Relaxed structures from a DFT study of Al on Ir's site at the intrinsic stacking fault on (111) in Ir (Fm-3m)

They can include metastable forms and reference structures, such as a clean host or a free molecule. Learned potentials proposed many of the starting structures, and made any amorphous part.

A guest at one site (AlIr131), relaxed in r2SCAN:
132
Lattice="8.1569 -4.7094 0 0 9.4187 0 0 0 24.4309" pbc="T T T"
Ir 5.437 -3.139 2.215
Ir 1.359 -0.784 2.216
Ir 4.081 -0.787 2.219
Ir 6.796 -0.785 2.215
Ir 0 1.57 2.216
Ir 2.719 1.57 2.216
Ir 5.438 1.571 2.215
Ir 1.359 3.928 2.219
Ir 4.08 3.924 2.215
Ir 6.795 3.923 2.219
Ir 0.001 6.278 2.215
Ir 2.718 6.278 2.215
Ir 6.799 -3.925 4.434
Ir 2.719 -1.568 4.434
Ir 5.441 -1.572 4.444
Ir 1.359 0.785 4.443
Ir 4.077 0.784 4.434
Ir 6.797 0.785 4.435
Ir 0.001 3.139 4.434
Ir 2.717 3.139 4.434
Ir 5.435 3.138 4.444
Ir 1.359 5.498 4.444
Ir 4.078 5.494 4.435
Ir 0 7.851 4.434
Ir 6.789 -2.35 6.65
Ir 0.002 0.001 6.666
Ir 2.717 0.001 6.666
Ir 5.436 0.003 6.663
Ir 8.155 -0.003 6.663
Ir 1.359 2.353 6.666
Ir 4.087 2.36 6.65
Ir 6.801 2.355 6.663
Ir 2.721 4.706 6.663
Ir 5.44 4.713 6.663
Ir 1.359 7.054 6.65
Ir 4.074 7.064 6.663
Ir 5.441 -3.136 8.879
Ir 1.359 -0.777 8.89
Ir 4.07 -0.78 8.88
Ir 6.796 -0.789 8.879
Ir 0.007 1.566 8.89
Ir 2.712 1.566 8.89
Ir 5.435 1.573 8.879
Ir 1.359 3.914 8.88
Ir 4.08 3.92 8.879
Ir 6.806 3.93 8.88
Ir 0.005 6.28 8.879
Ir 2.714 6.28 8.879
Ir 2.723 -1.558 11.089
Ir 5.438 -1.57 11.09
Al 1.359 0.785 11.12
Ir 4.07 0.775 11.089
Ir 6.797 0.785 11.089
Ir 0.013 3.137 11.089
Ir 2.706 3.137 11.089
Ir 5.438 3.14 11.09
Ir 8.153 3.152 11.089
Ir 1.359 5.494 11.09
Ir 4.078 5.494 11.089
Ir 6.806 5.485 11.089
Ir 5.441 -3.141 13.331
Ir 8.15 -3.135 13.308
Ir 4.075 -0.783 13.331
Ir 6.8 -0.787 13.331
Ir 2.726 1.574 13.308
Ir 5.435 1.569 13.331
Ir 1.359 3.921 13.331
Ir 4.076 3.922 13.331
Ir 6.8 3.926 13.331
Ir 0.001 6.282 13.331
Ir 2.718 6.282 13.331
Ir 1.359 8.626 13.308
Ir 2.721 -1.567 15.545
Ir 5.44 -1.571 15.547
Ir 1.359 0.785 15.524
Ir 4.077 0.782 15.545
Ir 6.797 0.785 15.545
Ir 0.003 3.14 15.545
Ir 2.716 3.14 15.545
Ir 5.436 3.139 15.547
Ir 8.155 3.142 15.545
Ir 1.359 5.496 15.547
Ir 4.078 5.494 15.545
Ir 6.799 5.491 15.545
Ir 4.078 -2.354 17.759
Ir 6.798 -2.355 17.762
Ir 0.002 0.001 17.757
Ir 2.717 0.001 17.757
Ir 5.437 0 17.759
Ir 1.359 2.352 17.757
Ir 4.078 2.354 17.762
Ir 6.798 2.355 17.759
Ir 0 4.709 17.759
Ir 2.719 4.709 17.759
Ir 5.439 4.709 17.759
Ir 1.359 7.065 17.762
Ir 5.437 -3.139 19.983
Ir 1.359 -0.784 19.986
Ir 4.078 -0.785 19.984
Ir 6.796 -0.785 19.983
Ir 0.001 1.569 19.986
Ir 2.718 1.569 19.986
Ir 5.439 1.57 19.983
Ir 1.359 3.924 19.984
Ir 4.079 3.925 19.983
Ir 6.798 3.925 19.984
Ir 0 6.278 19.983
Ir 2.719 6.278 19.983
Ir 6.797 -3.925 22.205
Ir 2.719 -1.57 22.205
Ir 5.437 -1.569 22.206
Ir 1.359 0.785 22.205
Ir 4.079 0.785 22.205
Ir 6.797 0.785 22.203
Ir 0 3.14 22.205
Ir 2.719 3.14 22.205
Ir 5.439 3.14 22.206
Ir 1.359 5.493 22.206
Ir 4.078 5.494 22.203
Ir 0 7.849 22.205
Ir 4.078 -2.355 24.427
Ir 6.797 -2.355 24.427
Ir 0.001 0.001 24.424
Ir 2.718 0.001 24.424
Ir 5.438 0 24.427
Ir 1.359 2.353 24.424
Ir 4.079 2.355 24.427
Ir 6.797 2.355 24.427
Ir 0 4.709 24.427
Ir 2.719 4.709 24.427
Ir 5.438 4.709 24.427
Ir 1.359 7.064 24.427

A guest at one site (AlIr131), relaxed in r2SCAN:
132
Lattice="8.1569 -4.7094 0 0 9.4187 0 0 0 24.4309" pbc="T T T"
Ir 5.438 -3.14 2.216
Ir 1.358 -0.785 2.213
Ir 4.079 -0.785 2.213
Ir 6.801 -0.787 2.223
Ir 0 1.569 2.213
Ir 2.719 1.57 2.22
Ir 5.438 1.569 2.213
Ir 1.36 3.925 2.213
Ir 4.078 3.925 2.213
Ir 6.794 3.922 2.223
Ir 0 6.279 2.216
Ir 2.719 6.283 2.223
Ir 6.801 -3.921 4.438
Ir 5.433 -1.569 4.438
Ir 8.152 -1.567 4.426
Ir 1.362 0.786 4.437
Ir 4.076 0.786 4.437
Ir 6.794 0.788 4.438
Ir 2.719 3.137 4.437
Ir 5.443 3.142 4.426
Ir 1.358 5.49 4.438
Ir 4.08 5.49 4.438
Ir 2.719 7.843 4.426
Ir 0.005 7.85 4.438
Ir 6.797 -2.351 6.662
Ir 0.005 0.003 6.667
Ir 2.719 0.002 6.662
Ir 5.433 0.003 6.667
Ir 8.154 -0.001 6.662
Ir 1.361 2.354 6.662
Ir 4.077 2.354 6.662
Ir 6.798 2.358 6.662
Ir 2.719 4.703 6.667
Ir 5.441 4.708 6.662
Ir 1.362 7.062 6.662
Ir 4.076 7.062 6.662
Ir 5.438 -3.14 8.875
Ir 1.371 -0.768 8.876
Ir 4.067 -0.768 8.876
Ir 6.798 -0.785 8.877
Ir 0.02 1.571 8.876
Al 2.719 1.57 8.884
Ir 5.418 1.571 8.876
Ir 1.368 3.906 8.876
Ir 4.07 3.906 8.876
Ir 6.797 3.924 8.877
Ir 0 6.279 8.875
Ir 2.719 6.28 8.877
Ir 6.799 -3.926 11.086
Ir 2.719 -1.563 11.084
Ir 5.438 -1.568 11.086
Ir 1.362 0.787 11.077
Ir 4.075 0.787 11.077
Ir 6.796 0.784 11.086
Ir 0.006 3.136 11.084
Ir 2.719 3.136 11.077
Ir 5.432 3.136 11.084
Ir 1.361 5.493 11.086
Ir 4.076 5.493 11.086
Ir 0 7.851 11.086
Ir 5.438 -3.14 13.332
Ir 8.155 -3.138 13.333
Ir 4.078 -0.787 13.333
Ir 6.796 -0.784 13.335
Ir 2.719 1.57 13.311
Ir 5.44 1.571 13.333
Ir 1.357 3.926 13.333
Ir 4.081 3.926 13.333
Ir 6.799 3.925 13.335
Ir 0 6.279 13.332
Ir 2.719 6.277 13.335
Ir 1.36 8.631 13.333
Ir 6.798 -3.923 15.545
Ir 5.436 -1.57 15.545
Ir 1.361 0.786 15.543
Ir 4.077 0.786 15.543
Ir 6.796 0.786 15.545
Ir 2.719 3.138 15.543
Ir 1.359 5.493 15.545
Ir 4.079 5.493 15.545
Ir 0.002 7.849 15.545
Ir 2.719 -1.57 15.551
Ir 0 3.14 15.551
Ir 5.438 3.14 15.551
Ir 4.078 -2.353 17.761
Ir 6.799 -2.355 17.761
Ir 0 0 17.76
Ir 2.719 0.002 17.762
Ir 5.438 0 17.76
Ir 1.361 2.354 17.762
Ir 4.077 2.354 17.762
Ir 6.796 2.355 17.761
Ir 0.001 4.708 17.761
Ir 2.719 4.709 17.76
Ir 5.437 4.708 17.761
Ir 1.36 7.065 17.761
Ir 5.438 -3.14 19.984
Ir 1.359 -0.786 19.986
Ir 4.078 -0.786 19.986
Ir 6.796 -0.784 19.987
Ir -0.001 1.57 19.986
Ir 2.719 1.57 19.987
Ir 5.439 1.57 19.986
Ir 1.359 3.925 19.986
Ir 4.079 3.925 19.986
Ir 6.799 3.925 19.987
Ir 0 6.279 19.984
Ir 2.719 6.278 19.987
Ir 6.798 -3.924 22.207
Ir 2.719 -1.57 22.207
Ir 5.438 -1.569 22.207
Ir 1.36 0.785 22.203
Ir 4.078 0.785 22.203
Ir 6.797 0.785 22.207
Ir 0 3.14 22.207
Ir 2.719 3.139 22.203
Ir 5.438 3.14 22.207
Ir 1.36 5.494 22.207
Ir 4.078 5.494 22.207
Ir 0 7.849 22.207
Ir 4.078 -2.355 24.426
Ir 6.797 -2.354 24.426
Ir 2.719 0.001 24.426
Ir 5.439 -0.001 24.428
Ir 1.36 2.354 24.426
Ir 4.078 2.354 24.426
Ir 6.798 2.355 24.426
Ir -0.001 4.709 24.426
Ir 2.719 4.711 24.428
Ir 5.438 4.709 24.426
Ir 8.156 4.709 24.428
Ir 1.36 7.063 24.426

A guest at one site (AlIr131), relaxed in r2SCAN:
132
Lattice="8.1569 -4.7094 0 0 9.4187 0 0 0 24.4309" pbc="T T T"
Ir 4.081 -2.356 0.003
Ir 0 0 0
Ir 4.076 2.353 0.003
Ir 0 4.713 0.003
Ir 5.433 -3.137 2.205
Ir 1.357 -0.784 2.216
Ir 4.075 -0.781 2.218
Ir 6.795 -0.79 2.218
Ir 0 1.567 2.216
Ir 2.724 1.573 2.205
Ir 5.443 1.57 2.218
Ir 1.362 3.92 2.218
Ir 4.082 3.929 2.218
Ir 6.799 3.926 2.216
Ir 0 6.274 2.205
Ir 2.714 6.28 2.218
Ir 6.801 -3.926 4.438
Ir 2.714 -1.567 4.441
Ir 5.434 -1.572 4.437
Ir 1.356 0.783 4.438
Ir 4.078 0.789 4.437
Ir 6.801 0.783 4.437
Ir 0 3.134 4.441
Ir 2.723 3.137 4.437
Ir 5.443 3.142 4.441
Ir 1.356 5.492 4.437
Ir 4.079 5.499 4.437
Ir 0 7.853 4.438
Ir 4.078 -2.354 6.659
Ir 6.805 -2.368 6.659
Al 0 0 6.65
Ir 2.704 0 6.659
Ir 5.438 0 6.659
Ir 1.352 2.341 6.659
Ir 4.079 2.355 6.659
Ir 6.805 2.368 6.659
Ir 0 4.708 6.659
Ir 2.719 4.709 6.659
Ir 5.453 4.71 6.659
Ir 1.351 7.077 6.659
Ir 5.442 -3.142 8.866
Ir 1.351 -0.78 8.869
Ir 4.077 -0.789 8.871
Ir 6.801 -0.784 8.871
Ir 0 1.56 8.869
Ir 2.714 1.567 8.866
Ir 5.435 1.573 8.871
Ir 1.356 3.925 8.871
Ir 4.08 3.921 8.871
Ir 6.806 3.93 8.869
Ir 0 6.284 8.866
Ir 2.722 6.282 8.871
Ir 6.797 -3.924 11.09
Ir 2.721 -1.571 11.098
Ir 5.442 -1.57 11.083
Ir 1.36 0.785 11.09
Ir 4.076 0.782 11.083
Ir 6.796 0.788 11.083
Ir 0 3.142 11.098
Ir 2.715 3.139 11.083
Ir 5.435 3.138 11.098
Ir 1.361 5.498 11.083
Ir 4.08 5.491 11.083
Ir 0 7.848 11.09
Ir 5.436 -3.139 13.336
Ir 1.362 -0.786 13.333
Ir 4.076 -0.785 13.332
Ir 6.799 -0.787 13.332
Ir 0 1.572 13.333
Ir 2.721 1.571 13.336
Ir 5.439 1.572 13.332
Ir 1.358 3.922 13.332
Ir 4.081 3.924 13.332
Ir 6.795 3.923 13.333
Ir 0 6.277 13.336
Ir 2.718 6.282 13.332
Ir 6.798 -3.925 15.547
Ir 2.72 -1.57 15.549
Ir 5.439 -1.57 15.546
Ir 1.359 0.784 15.547
Ir 4.078 0.784 15.546
Ir 6.797 0.786 15.546
Ir 0 3.141 15.549
Ir 2.718 3.14 15.546
Ir 5.437 3.139 15.549
Ir 1.36 5.495 15.546
Ir 4.079 5.493 15.546
Ir 0 7.85 15.547
Ir 4.078 -2.354 17.764
Ir 6.797 -2.355 17.762
Ir 0 0 17.762
Ir 2.719 0 17.762
Ir 5.438 0 17.761
Ir 1.36 2.354 17.762
Ir 4.079 2.355 17.764
Ir 6.798 2.355 17.762
Ir 0 4.709 17.764
Ir 2.719 4.709 17.761
Ir 5.438 4.71 17.762
Ir 1.359 7.064 17.762
Ir 5.438 -3.139 19.987
Ir 1.359 -0.785 19.984
Ir 4.079 -0.785 19.988
Ir 6.797 -0.785 19.988
Ir 0 1.569 19.984
Ir 2.719 1.57 19.987
Ir 5.438 1.569 19.988
Ir 1.36 3.925 19.988
Ir 4.078 3.924 19.988
Ir 6.798 3.925 19.984
Ir 0 6.279 19.987
Ir 2.719 6.279 19.988
Ir 6.798 -3.925 22.206
Ir 2.72 -1.57 22.208
Ir 5.437 -1.57 22.206
Ir 1.358 0.784 22.206
Ir 4.079 0.785 22.206
Ir 6.798 0.784 22.206
Ir 0 3.14 22.208
Ir 2.72 3.14 22.206
Ir 5.437 3.139 22.208
Ir 1.359 5.493 22.206
Ir 4.078 5.495 22.206
Ir 0 7.85 22.206
Ir 6.798 -2.354 24.423
Ir 2.719 -0.001 24.423
Ir 5.438 0 24.426
Ir 1.359 2.355 24.423
Ir 6.797 2.355 24.423
Ir 2.719 4.709 24.426
Ir 5.438 4.709 24.423
Ir 1.36 7.065 24.423

A guest at one site (AlIr131), relaxed in r2SCAN:
132
Lattice="8.1569 -4.7094 0 0 9.4187 0 0 0 24.4309" pbc="T T T"
Ir 0.006 0.003 0.003
Ir 2.719 0.004 0
Ir 5.432 0.003 0.003
Ir 1.363 2.352 0
Ir 4.075 2.352 0
Ir 2.719 4.703 0.003
Ir 5.438 -3.14 2.215
Ir 1.368 -0.771 2.215
Ir 4.07 -0.771 2.215
Ir 6.798 -0.785 2.215
Ir 0.016 1.57 2.215
Al 2.719 1.57 2.217
Ir 5.422 1.57 2.215
Ir 1.367 3.911 2.215
Ir 4.071 3.911 2.215
Ir 6.797 3.924 2.215
Ir 0 6.279 2.215
Ir 2.719 6.279 2.215
Ir 2.719 -1.563 4.427
Ir 5.442 -1.568 4.432
Ir 1.363 0.787 4.432
Ir 4.075 0.787 4.432
Ir 6.798 0.781 4.432
Ir 0.006 3.136 4.427
Ir 2.719 3.135 4.432
Ir 5.432 3.136 4.427
Ir 8.153 3.141 4.432
Ir 1.363 5.497 4.432
Ir 4.075 5.497 4.432
Ir 6.797 5.49 4.432
Ir 6.801 -2.359 6.656
Ir 4.08 -2.349 6.656
Ir 2.719 0.002 6.657
Ir 5.443 -0.003 6.669
Ir 1.361 2.354 6.657
Ir 4.077 2.354 6.657
Ir 6.794 2.35 6.656
Ir 0.006 4.708 6.656
Ir 2.719 4.715 6.669
Ir 5.432 4.708 6.656
Ir 8.152 4.707 6.669
Ir 1.357 7.069 6.656
Ir 5.438 -3.14 8.873
Ir 1.36 -0.785 8.877
Ir 4.078 -0.785 8.877
Ir 6.795 -0.784 8.866
Ir 0 1.571 8.877
Ir 2.719 1.57 8.868
Ir 5.438 1.571 8.877
Ir 1.359 3.924 8.877
Ir 4.079 3.924 8.877
Ir 6.8 3.926 8.866
Ir 0 6.279 8.873
Ir 2.719 6.277 8.866
Ir 6.797 -3.925 11.087
Ir 2.719 -1.57 11.085
Ir 5.439 -1.57 11.087
Ir 1.361 0.786 11.087
Ir 4.077 0.786 11.087
Ir 6.798 0.784 11.087
Ir 0 3.14 11.085
Ir 2.719 3.138 11.087
Ir 5.438 3.14 11.085
Ir 1.36 5.495 11.087
Ir 4.078 5.495 11.087
Ir -0.001 7.849 11.087
Ir 5.438 -3.14 13.331
Ir 1.359 -0.785 13.333
Ir 4.079 -0.785 13.333
Ir 6.796 -0.784 13.335
Ir -0.001 1.569 13.333
Ir 2.719 1.57 13.332
Ir 5.438 1.569 13.333
Ir 1.36 3.925 13.333
Ir 4.078 3.925 13.333
Ir 6.798 3.925 13.335
Ir 0 6.279 13.331
Ir 2.719 6.278 13.335
Ir 6.797 -3.925 15.549
Ir 2.719 -1.571 15.548
Ir 5.439 -1.57 15.549
Ir 1.36 0.785 15.545
Ir 4.077 0.785 15.545
Ir 6.798 0.784 15.549
Ir -0.001 3.14 15.548
Ir 2.719 3.138 15.545
Ir 5.439 3.14 15.548
Ir 1.36 5.495 15.549
Ir 4.078 5.495 15.549
Ir -0.001 7.849 15.549
Ir 4.078 -2.355 17.762
Ir 6.797 -2.354 17.762
Ir -0.001 0 17.765
Ir 2.719 0.001 17.762
Ir 5.438 0 17.765
Ir 1.36 2.354 17.762
Ir 4.078 2.354 17.762
Ir 6.797 2.355 17.762
Ir -0.001 4.709 17.762
Ir 2.719 4.71 17.765
Ir 5.439 4.709 17.762
Ir 1.36 7.064 17.762
Ir 5.438 -3.14 19.986
Ir 1.359 -0.785 19.983
Ir 4.079 -0.785 19.983
Ir 6.8 -0.786 19.994
Ir 0 1.569 19.983
Ir 2.719 1.57 19.992
Ir 5.438 1.569 19.983
Ir 1.36 3.925 19.983
Ir 4.078 3.925 19.983
Ir 6.795 3.923 19.994
Ir 0 6.279 19.986
Ir 2.719 6.282 19.994
Ir 6.801 -3.92 22.209
Ir 5.432 -1.569 22.209
Ir 8.152 -1.567 22.196
Ir 1.362 0.786 22.208
Ir 4.076 0.786 22.208
Ir 6.794 0.789 22.209
Ir 2.719 3.137 22.208
Ir 5.443 3.143 22.196
Ir 1.358 5.489 22.209
Ir 4.08 5.489 22.209
Ir 2.719 7.843 22.196
Ir 0.006 7.85 22.209
Ir 6.798 -2.351 24.428
Ir 8.154 -0.002 24.428
Ir 6.797 2.359 24.428
Ir 5.441 4.707 24.428
Ir 1.363 7.062 24.428
Ir 4.075 7.062 24.428

A guest at one site (AlIr131), relaxed in r2SCAN:
132
Lattice="8.1569 -4.7094 0 0 9.4187 0 0 0 24.4309" pbc="T T T"
Ir 5.443 -3.143 2.207
Ir 1.354 -0.782 2.211
Ir 4.078 -0.789 2.213
Ir 6.802 -0.783 2.213
Ir 0 1.564 2.211
Ir 2.714 1.567 2.207
Ir 5.434 1.573 2.213
Ir 1.355 3.926 2.213
Ir 4.079 3.92 2.213
Ir 6.802 3.927 2.211
Ir 0 6.285 2.207
Ir 2.723 6.282 2.213
Ir 6.799 -3.926 4.433
Ir 2.725 -1.573 4.445
Ir 5.443 -1.571 4.431
Ir 1.358 0.784 4.433
Ir 4.075 0.781 4.431
Ir 6.795 0.79 4.431
Ir 0 3.147 4.445
Ir 2.713 3.139 4.431
Ir 5.432 3.136 4.445
Ir 1.361 5.499 4.431
Ir 4.082 5.49 4.431
Ir 0 7.851 4.433
Ir 4.075 -2.352 6.651
Ir 6.797 -2.355 6.662
Ir 0 0 6.653
Ir 2.719 0 6.662
Ir 5.438 0 6.659
Ir 1.36 2.355 6.662
Ir 4.082 2.357 6.651
Ir 6.798 2.354 6.662
Ir 0 4.705 6.651
Ir 2.719 4.709 6.659
Ir 5.438 4.71 6.662
Ir 1.359 7.064 6.662
Ir 5.436 -3.139 8.87
Ir 1.359 -0.784 8.873
Ir 4.079 -0.786 8.873
Ir 6.798 -0.784 8.873
Ir 0 1.569 8.873
Ir 2.721 1.571 8.87
Ir 5.437 1.57 8.873
Ir 1.359 3.925 8.873
Ir 4.078 3.924 8.873
Ir 6.798 3.925 8.873
Ir 0 6.277 8.87
Ir 2.72 6.279 8.873
Ir 6.798 -3.925 11.089
Ir 2.718 -1.569 11.086
Ir 5.438 -1.57 11.086
Ir 1.359 0.785 11.089
Ir 4.078 0.785 11.086
Ir 6.797 0.785 11.086
Ir 0 3.138 11.086
Ir 2.719 3.139 11.086
Ir 5.439 3.14 11.086
Ir 1.359 5.494 11.086
Ir 4.079 5.494 11.086
Ir 0 7.85 11.089
Ir 5.439 -3.14 13.335
Ir 1.359 -0.785 13.332
Ir 4.078 -0.785 13.335
Ir 6.797 -0.785 13.335
Ir 0 1.569 13.332
Ir 2.718 1.569 13.335
Ir 5.438 1.57 13.335
Ir 1.359 3.924 13.335
Ir 4.079 3.925 13.335
Ir 6.798 3.925 13.332
Ir 0 6.28 13.335
Ir 2.719 6.279 13.335
Ir 6.798 -3.925 15.548
Ir 5.437 -1.57 15.548
Ir 1.359 0.784 15.548
Ir 4.079 0.786 15.548
Ir 6.798 0.784 15.548
Ir 2.72 3.14 15.548
Ir 1.359 5.493 15.548
Ir 4.078 5.495 15.548
Ir 0 7.85 15.548
Ir 2.721 -1.571 15.551
Ir 0 3.142 15.551
Ir 5.436 3.139 15.551
Ir 4.082 -2.357 17.77
Ir 6.798 -2.354 17.76
Ir 0 0 17.768
Ir 2.719 0 17.76
Ir 5.438 0 17.763
Ir 1.359 2.355 17.76
Ir 4.075 2.352 17.77
Ir 6.797 2.355 17.76
Ir 0 4.714 17.77
Ir 2.719 4.709 17.763
Ir 5.438 4.709 17.76
Ir 1.36 7.064 17.76
Ir 5.432 -3.136 19.977
Ir 1.358 -0.784 19.988
Ir 4.075 -0.781 19.99
Ir 6.795 -0.79 19.99
Ir 0 1.568 19.988
Ir 2.725 1.573 19.977
Ir 5.443 1.571 19.99
Ir 1.361 3.919 19.99
Ir 4.082 3.929 19.99
Ir 6.799 3.926 19.988
Ir 0 6.272 19.977
Ir 2.713 6.28 19.99
Ir 6.802 -3.927 22.21
Ir 2.714 -1.567 22.214
Ir 5.434 -1.573 22.209
Ir 1.354 0.782 22.21
Ir 4.078 0.789 22.209
Ir 6.802 0.783 22.209
Ir 0 3.133 22.214
Ir 2.723 3.137 22.209
Ir 5.443 3.143 22.214
Ir 1.355 5.492 22.209
Ir 4.079 5.499 22.209
Ir 0 7.855 22.21
Ir 4.078 -2.355 24.426
Ir 6.805 -2.368 24.426
Al 0 0 24.426
Ir 2.703 0 24.426
Ir 5.438 0 24.426
Ir 1.352 2.341 24.426
Ir 4.078 2.355 24.426
Ir 6.805 2.368 24.426
Ir 0 4.709 24.426
Ir 2.719 4.709 24.426
Ir 5.454 4.709 24.426
Ir 1.352 7.078 24.426
